Relaxed structures: I4/mmm Rb2HgO2(101) on Pmc21 AlInN2(100) [wurtzite (11-20)]

3 cells of Rb2HgO2(101) on 3 of AlInN2(100), with [11-1] along [01-1]; the film is strained by +2.7% and −0.6% in the plane and −1.0% along its normal. The learned potential PET-MAD placed the film on the substrate, for up to three pairs of terminations. DFT then relaxed up to 6 Å on each side of the interface, with the rest of the substrate held and the rest of the film rigid, and the same atoms of each slab alone.

The interface (36 Al, 15 Hg, 36 In, 72 N, 30 O and 30 Rb atoms), relaxed in r2SCAN+rVV10:
219
Lattice="5.3682 5.7621 0 -10.7364 5.7621 0 0 0 51.2" pbc="T T F"
N -3.545 2.096 6.587
N 1.824 2.096 6.587
N -6.229 3.668 6.586
N -0.86 3.668 6.586
N -3.545 7.858 6.587
N -6.229 9.431 6.586
Al 0.074 2.176 6.901
Al -2.609 3.588 6.901
Al 2.759 3.588 6.901
Al -5.294 7.938 6.901
Al 0.074 7.938 6.901
Al -2.609 9.351 6.901
In -5.394 4.79 8.172
In -0.026 4.79 8.172
In -8.078 6.738 8.171
In -2.71 6.738 8.171
In 2.658 6.738 8.171
In -5.394 10.552 8.172
N -0.536 1.093 8.293
N -8.587 4.671 8.294
N -3.219 4.671 8.294
N 2.15 4.671 8.294
N -5.904 6.856 8.293
N -0.536 6.856 8.293
Al 0.015 1.969 9.93
N -3.467 2.084 9.882
N 1.902 2.084 9.882
N -6.149 3.679 9.881
N -0.781 3.679 9.881
Al -2.668 3.794 9.93
Al 2.7 3.794 9.93
Al -5.353 7.731 9.93
Al 0.015 7.731 9.93
N -3.467 7.846 9.882
N -6.149 9.441 9.881
Al -2.668 9.556 9.93
N -0.499 1.093 11.543
N -8.551 4.669 11.543
In -5.364 4.748 11.543
N -3.183 4.669 11.543
In 0.004 4.748 11.543
N 2.185 4.669 11.543
In -8.048 6.776 11.543
In -2.68 6.776 11.543
In 2.688 6.776 11.543
N -5.867 6.855 11.543
N -0.499 6.855 11.543
In -5.364 10.511 11.543
Al 0.011 1.957 13.187
N -3.481 2.109 13.187
N 1.888 2.109 13.187
N -6.165 3.653 13.187
N -0.796 3.653 13.187
Al -2.673 3.805 13.187
Al 2.695 3.805 13.187
Al -5.357 7.719 13.187
Al 0.011 7.719 13.187
N -3.481 7.871 13.187
N -6.165 9.415 13.187
Al -2.673 9.568 13.187
N -0.499 1.093 14.831
N -8.551 4.669 14.831
In -5.364 4.748 14.831
N -3.183 4.669 14.831
In 0.004 4.748 14.831
N 2.185 4.669 14.831
In -8.048 6.776 14.831
In -2.68 6.776 14.831
In 2.688 6.776 14.831
N -5.867 6.855 14.831
N -0.499 6.855 14.831
In -5.364 10.511 14.831
Al 0.011 1.957 16.475
N -3.481 2.109 16.475
N 1.888 2.109 16.475
N -6.165 3.653 16.475
N -0.796 3.653 16.475
Al -2.673 3.805 16.475
Al 2.695 3.805 16.475
Al -5.357 7.719 16.475
Al 0.011 7.719 16.475
N -3.481 7.871 16.475
N -6.165 9.415 16.475
Al -2.673 9.568 16.475
N -0.499 1.093 18.119
N -8.551 4.669 18.119
In -5.364 4.748 18.119
N -3.183 4.669 18.119
In 0.004 4.748 18.119
N 2.185 4.669 18.119
In -8.048 6.776 18.119
In -2.68 6.776 18.119
In 2.688 6.776 18.119
N -5.867 6.855 18.119
N -0.499 6.855 18.119
In -5.364 10.511 18.119
Al 0.011 1.957 19.763
N -3.481 2.109 19.763
N 1.888 2.109 19.763
N -6.165 3.653 19.763
N -0.796 3.653 19.763
Al -2.673 3.805 19.763
Al 2.695 3.805 19.763
Al -5.357 7.719 19.763
Al 0.011 7.719 19.763
N -3.481 7.871 19.763
N -6.165 9.415 19.763
Al -2.673 9.568 19.763
N -0.529 1.116 21.389
N -3.17 4.648 21.425
N -8.58 4.663 21.363
N 2.157 4.668 21.403
In -5.346 4.755 21.365
In -8.061 6.761 21.409
In -2.692 6.771 21.448
N -0.507 6.847 21.374
In 2.657 6.779 21.388
N -5.879 6.852 21.382
In -5.39 10.529 21.421
In -0.04 4.733 21.468
N -6.18 3.656 23.018
Al -5.388 7.729 23.032
Al -0.045 7.697 23.04
Al -2.703 9.544 23.002
Al -0.012 1.971 23.056
N -3.507 2.098 23.117
N 1.855 2.103 23.056
Al -2.696 3.817 23.137
Al 2.644 3.786 23.061
N -3.507 7.84 23.117
N -6.209 9.415 23.069
N -0.812 3.678 23.203
In -5.354 4.955 24.446
In 2.848 6.521 24.419
N -8.581 4.666 24.519
N -0.485 0.98 24.56
In -8.12 6.686 24.641
N -5.998 6.911 24.607
N -0.633 6.88 24.579
N 2.108 4.607 24.688
N -3.299 4.689 24.714
In -5.295 10.43 24.69
In 0 4.895 24.835
In -2.713 6.771 24.85
Rb -4.388 2.386 26.511
Hg -6.882 8.462 26.674
O -8.176 6.956 26.839
O -5.644 10.04 26.803
O -3.294 7.224 26.942
Rb -2.643 9.894 27.029
O -0.219 5.171 27.076
Rb 0.034 1.098 27.171
Hg -4.436 5.716 27.58
Hg -1.409 3.782 27.8
O -5.504 4.225 28.356
O -2.268 2.13 28.486
Rb 2.205 5.286 28.465
Rb -1.306 7.244 28.874
Rb -5.074 8.986 29.222
Rb -3.772 3.238 30.419
Rb -7.09 5.202 30.376
Rb -0.263 1.41 30.494
O 3.957 4.691 31.073
O -3.183 8.556 31.143
O 0.334 6.645 31.161
Hg -0.497 4.946 31.662
Hg -4.076 6.867 31.662
Hg -7.655 8.788 31.662
O -1.291 3.2 32.195
O -4.87 5.121 32.195
O -8.448 7.042 32.195
Rb 2.644 6.599 32.947
Rb -0.935 8.52 32.947
Rb -4.514 10.441 32.947
Rb 0.487 2.387 34.263
Rb -3.091 4.308 34.263
Rb -6.67 6.229 34.263
O 4.428 5.788 35.017
O 0.849 7.708 35.017
O -2.73 9.629 35.017
Hg 3.625 4.046 35.55
Hg 0.046 5.966 35.55
Hg -3.533 7.887 35.55
O -0.748 4.221 36.083
O -4.326 6.141 36.083
O -7.905 8.062 36.083
Rb -2.181 1.858 36.835
Rb -5.76 3.778 36.835
Rb -9.339 5.699 36.835
Rb 1.031 3.408 38.152
Rb -2.548 5.328 38.152
Rb -6.127 7.249 38.152
O -0.397 1.046 38.906
O -3.976 2.967 38.906
O -7.555 4.887 38.906
Hg 4.168 5.066 39.439
Hg 0.589 6.987 39.439
Hg -2.99 8.908 39.439
O -0.256 5.269 39.918
O -3.835 7.189 39.918
O -7.414 9.11 39.918
Rb -1.614 2.912 40.773
Rb -5.193 4.832 40.773
Rb -8.772 6.753 40.773
Rb 1.628 4.56 41.977
Rb -1.951 6.481 41.977
Rb -5.53 8.402 41.977
O 0.304 2.176 43.041
O -3.275 4.097 43.041
O -6.853 6.018 43.041
Hg -0.597 0.429 43.388
Hg -4.176 2.35 43.388
Hg -7.755 4.271 43.388
O 3.892 4.469 43.634
O 0.313 6.39 43.634
O -3.266 8.31 43.634
Rb -0.92 4.191 44.542
Rb -4.499 6.112 44.542
Rb -8.077 8.033 44.542

The strained slab of I4/mmm Rb2HgO2(101) alone (15 Hg, 30 O and 30 Rb atoms), relaxed in r2SCAN+rVV10:
75
Lattice="5.3682 5.7621 0 -10.7364 5.7621 0 0 0 32" pbc="T T F"
Rb 4.572 5.871 7.058
Rb 0.991 7.789 7.058
Rb -2.588 9.711 7.058
O 3.358 3.663 7.926
O -0.222 5.582 7.928
O -3.801 7.503 7.928
Hg -1.109 3.865 8.191
Hg -4.688 5.786 8.19
Hg -8.265 7.708 8.19
O -2.017 2.117 8.514
O -5.596 4.038 8.513
O -9.173 5.961 8.513
Rb 2.033 5.487 9.577
Rb -1.545 7.409 9.577
Rb -5.124 9.33 9.577
Rb -0.09 1.388 10.777
Rb -3.669 3.308 10.777
Rb -7.248 5.229 10.777
O 3.919 4.79 11.628
O 0.34 6.711 11.628
O -3.239 8.632 11.628
Hg -0.506 4.997 12.108
Hg -4.085 6.918 12.108
Hg -7.664 8.839 12.108
O -1.3 3.252 12.641
O -4.879 5.172 12.641
O -8.457 7.093 12.641
Rb 2.635 6.65 13.393
Rb -0.944 8.571 13.393
Rb -4.523 10.492 13.393
Rb 0.478 2.438 14.71
Rb -3.1 4.359 14.71
Rb -6.679 6.28 14.71
O 4.418 5.839 15.463
O 0.84 7.759 15.463
O -2.739 9.68 15.463
Hg 3.616 4.097 15.997
Hg 0.037 6.018 15.997
Hg -3.542 7.938 15.997
O -0.757 4.272 16.53
O -4.335 6.193 16.53
O -7.914 8.113 16.53
Rb -2.19 1.909 17.282
Rb -5.769 3.829 17.282
Rb -9.348 5.75 17.282
Rb 1.022 3.458 18.598
Rb -2.557 5.379 18.598
Rb -6.136 7.3 18.598
O -0.406 1.097 19.352
O -3.985 3.018 19.352
O -7.564 4.938 19.352
Hg 4.159 5.117 19.885
Hg 0.58 7.038 19.885
Hg -2.999 8.959 19.885
O -0.265 5.32 20.364
O -3.844 7.24 20.364
O -7.423 9.161 20.364
Rb -1.623 2.963 21.219
Rb -5.202 4.883 21.219
Rb -8.781 6.804 21.219
Rb 1.619 4.612 22.424
Rb -1.96 6.532 22.424
Rb -5.539 8.453 22.424
O 0.295 2.227 23.488
O -3.284 4.148 23.488
O -6.862 6.069 23.488
Hg -0.606 0.48 23.835
Hg -4.185 2.401 23.835
Hg -7.764 4.322 23.835
O 3.883 4.52 24.08
O 0.304 6.441 24.08
O -3.275 8.361 24.08
Rb -0.929 4.242 24.988
Rb -4.508 6.163 24.988
Rb -8.087 8.084 24.988

The interface (36 Al, 15 Hg, 36 In, 72 N, 30 O and 30 Rb atoms), relaxed in r2SCAN+rVV10:
219
Lattice="5.3682 5.7621 0 -10.7364 5.7621 0 0 0 51.2" pbc="T T F"
N -0.557 1.071 6.537
N -8.611 4.695 6.54
N -3.243 4.695 6.54
N 2.125 4.695 6.54
N -5.925 6.833 6.537
N -0.557 6.833 6.537
In -5.298 4.851 6.577
In 0.07 4.851 6.577
In -7.981 6.677 6.579
In -2.613 6.677 6.579
In 2.756 6.677 6.579
In -5.298 10.613 6.577
Al -0.011 1.951 8.099
N -3.499 2.113 8.083
N 1.87 2.113 8.083
N -6.182 3.653 8.082
N -0.814 3.653 8.082
Al -2.695 3.813 8.099
Al 2.674 3.813 8.099
Al -5.379 7.714 8.099
Al -0.011 7.714 8.099
N -3.499 7.875 8.083
N -6.182 9.415 8.082
Al -2.695 9.576 8.099
N -0.51 1.095 9.765
N -8.561 4.669 9.767
N -3.193 4.669 9.767
N 2.175 4.669 9.767
In -5.377 4.753 9.763
In -0.009 4.753 9.763
In -8.062 6.772 9.762
In -2.693 6.772 9.762
In 2.675 6.772 9.762
N -5.878 6.857 9.765
N -0.51 6.857 9.765
In -5.377 10.515 9.763
Al 0.011 1.957 11.398
N -3.481 2.109 11.398
N 1.888 2.109 11.398
N -6.165 3.653 11.398
N -0.796 3.653 11.398
Al -2.673 3.805 11.398
Al 2.695 3.805 11.398
Al -5.357 7.719 11.398
Al 0.011 7.719 11.398
N -3.481 7.871 11.398
N -6.165 9.415 11.398
Al -2.673 9.568 11.398
N -0.499 1.093 13.042
N -8.551 4.669 13.042
In -5.364 4.748 13.042
N -3.183 4.669 13.042
In 0.004 4.748 13.042
N 2.185 4.669 13.042
In -8.048 6.776 13.042
In -2.68 6.776 13.042
In 2.688 6.776 13.042
N -5.867 6.855 13.042
N -0.499 6.855 13.042
In -5.364 10.511 13.042
Al 0.011 1.957 14.686
N -3.481 2.109 14.686
N 1.888 2.109 14.686
N -6.165 3.653 14.686
N -0.796 3.653 14.686
Al -2.673 3.805 14.686
Al 2.695 3.805 14.686
Al -5.357 7.719 14.686
Al 0.011 7.719 14.686
N -3.481 7.871 14.686
N -6.165 9.415 14.686
Al -2.673 9.568 14.686
N -0.499 1.093 16.33
N -8.551 4.669 16.33
In -5.364 4.748 16.33
N -3.183 4.669 16.33
In 0.004 4.748 16.33
N 2.185 4.669 16.33
In -8.048 6.776 16.33
In -2.68 6.776 16.33
In 2.688 6.776 16.33
N -5.867 6.855 16.33
N -0.499 6.855 16.33
In -5.364 10.511 16.33
Al 0.011 1.957 17.974
N -3.481 2.109 17.974
N 1.888 2.109 17.974
N -6.165 3.653 17.974
N -0.796 3.653 17.974
Al -2.673 3.805 17.974
Al 2.695 3.805 17.974
Al -5.357 7.719 17.974
Al 0.011 7.719 17.974
N -3.481 7.871 17.974
N -6.165 9.415 17.974
Al -2.673 9.568 17.974
N -0.499 1.093 19.618
N -8.551 4.669 19.618
In -5.364 4.748 19.618
N -3.183 4.669 19.618
In 0.004 4.748 19.618
N 2.185 4.669 19.618
In -8.048 6.776 19.618
In -2.68 6.776 19.618
In 2.688 6.776 19.618
N -5.867 6.855 19.618
N -0.499 6.855 19.618
In -5.364 10.511 19.618
Al 0.009 1.969 21.216
Al -2.665 3.791 21.211
Al 2.7 3.799 21.247
Al -5.35 7.721 21.236
Al -2.671 9.554 21.239
N -3.462 2.086 21.283
N 1.897 2.089 21.292
N -6.157 3.674 21.278
N -0.774 3.679 21.292
Al 0.015 7.733 21.277
N -3.469 7.854 21.275
N -6.153 9.43 21.281
N -0.551 1.091 22.841
N -3.209 4.691 22.812
N -8.593 4.647 22.895
N 2.165 4.672 22.901
N -5.885 6.825 22.863
N -0.501 6.901 22.935
In -5.383 4.71 23.011
In -0.012 4.846 22.984
In -8.04 6.722 22.964
In -2.669 6.742 22.963
In 2.609 6.769 23.032
In -5.4 10.545 22.983
Al 0.133 2.216 24.132
Al -2.57 3.616 24.157
Al 2.77 3.625 24.339
Al -5.274 7.92 24.252
Al -2.608 9.298 24.294
N 1.852 2.083 24.588
N -3.534 2.201 24.611
N -6.232 3.683 24.626
N -0.827 3.665 24.572
N -3.533 7.785 24.585
N -6.205 9.414 24.585
Al -0.013 7.759 24.66
O -0.393 7.021 26.205
Rb -8.459 5.988 26.784
Rb -1.575 1.741 26.873
Rb -4.756 4.355 26.895
Hg -1.369 5.542 27.103
O 2.569 5.271 27.586
O -4.164 9.437 27.638
Hg 1.681 3.576 27.937
Hg -5.162 7.791 27.931
O -2.332 4.192 28.174
O 0.808 1.863 28.42
O -6.142 6.113 28.386
Rb 1.303 7.196 29.061
Rb 4.941 5.307 29.191
Rb -2.072 9.476 29.244
Rb -0.753 3.225 30.407
Rb -4.167 5.239 30.409
Rb -7.885 7.106 30.458
O 3.22 6.67 31.191
O -0.25 8.532 31.156
O -3.831 10.481 31.269
Hg 2.456 4.936 31.729
Hg -1.123 6.856 31.729
Hg -4.702 8.777 31.729
O 1.662 3.19 32.262
O -1.917 5.111 32.262
O -5.495 7.031 32.262
Rb 0.229 0.827 33.013
Rb -3.35 2.748 33.013
Rb -6.929 4.668 33.013
Rb -0.139 4.297 34.33
Rb -3.717 6.218 34.33
Rb -7.296 8.139 34.33
O -1.567 1.936 35.084
O -5.145 3.857 35.084
O -8.724 5.777 35.084
Hg 2.999 5.956 35.617
Hg -0.58 7.877 35.617
Hg -4.159 9.797 35.617
O 2.205 4.21 36.15
O -1.373 6.131 36.15
O -4.952 8.052 36.15
Rb 0.772 1.847 36.902
Rb -2.807 3.768 36.902
Rb -6.386 5.689 36.902
Rb 0.405 5.318 38.219
Rb -3.174 7.238 38.219
Rb -6.753 9.159 38.219
O -1.023 2.956 38.972
O -4.602 4.877 38.972
O -8.181 6.798 38.972
Hg -1.826 1.214 39.506
Hg -5.405 3.135 39.506
Hg -8.984 5.056 39.506
O 2.697 5.258 39.985
O -0.882 7.179 39.985
O -4.461 9.1 39.985
Rb 1.339 2.901 40.84
Rb -2.24 4.822 40.84
Rb -5.819 6.743 40.84
Rb 1.002 6.471 42.044
Rb -2.577 8.392 42.044
Rb -6.156 10.312 42.044
O -0.322 4.087 43.108
O -3.901 6.007 43.108
O -7.479 7.928 43.108
Hg -1.223 2.34 43.455
Hg -4.802 4.26 43.455
Hg -8.381 6.181 43.455
O 3.266 6.379 43.701
O -0.313 8.3 43.701
O -3.892 10.221 43.701
Rb 2.033 4.181 44.609
Rb -1.546 6.101 44.609
Rb -5.124 8.022 44.609
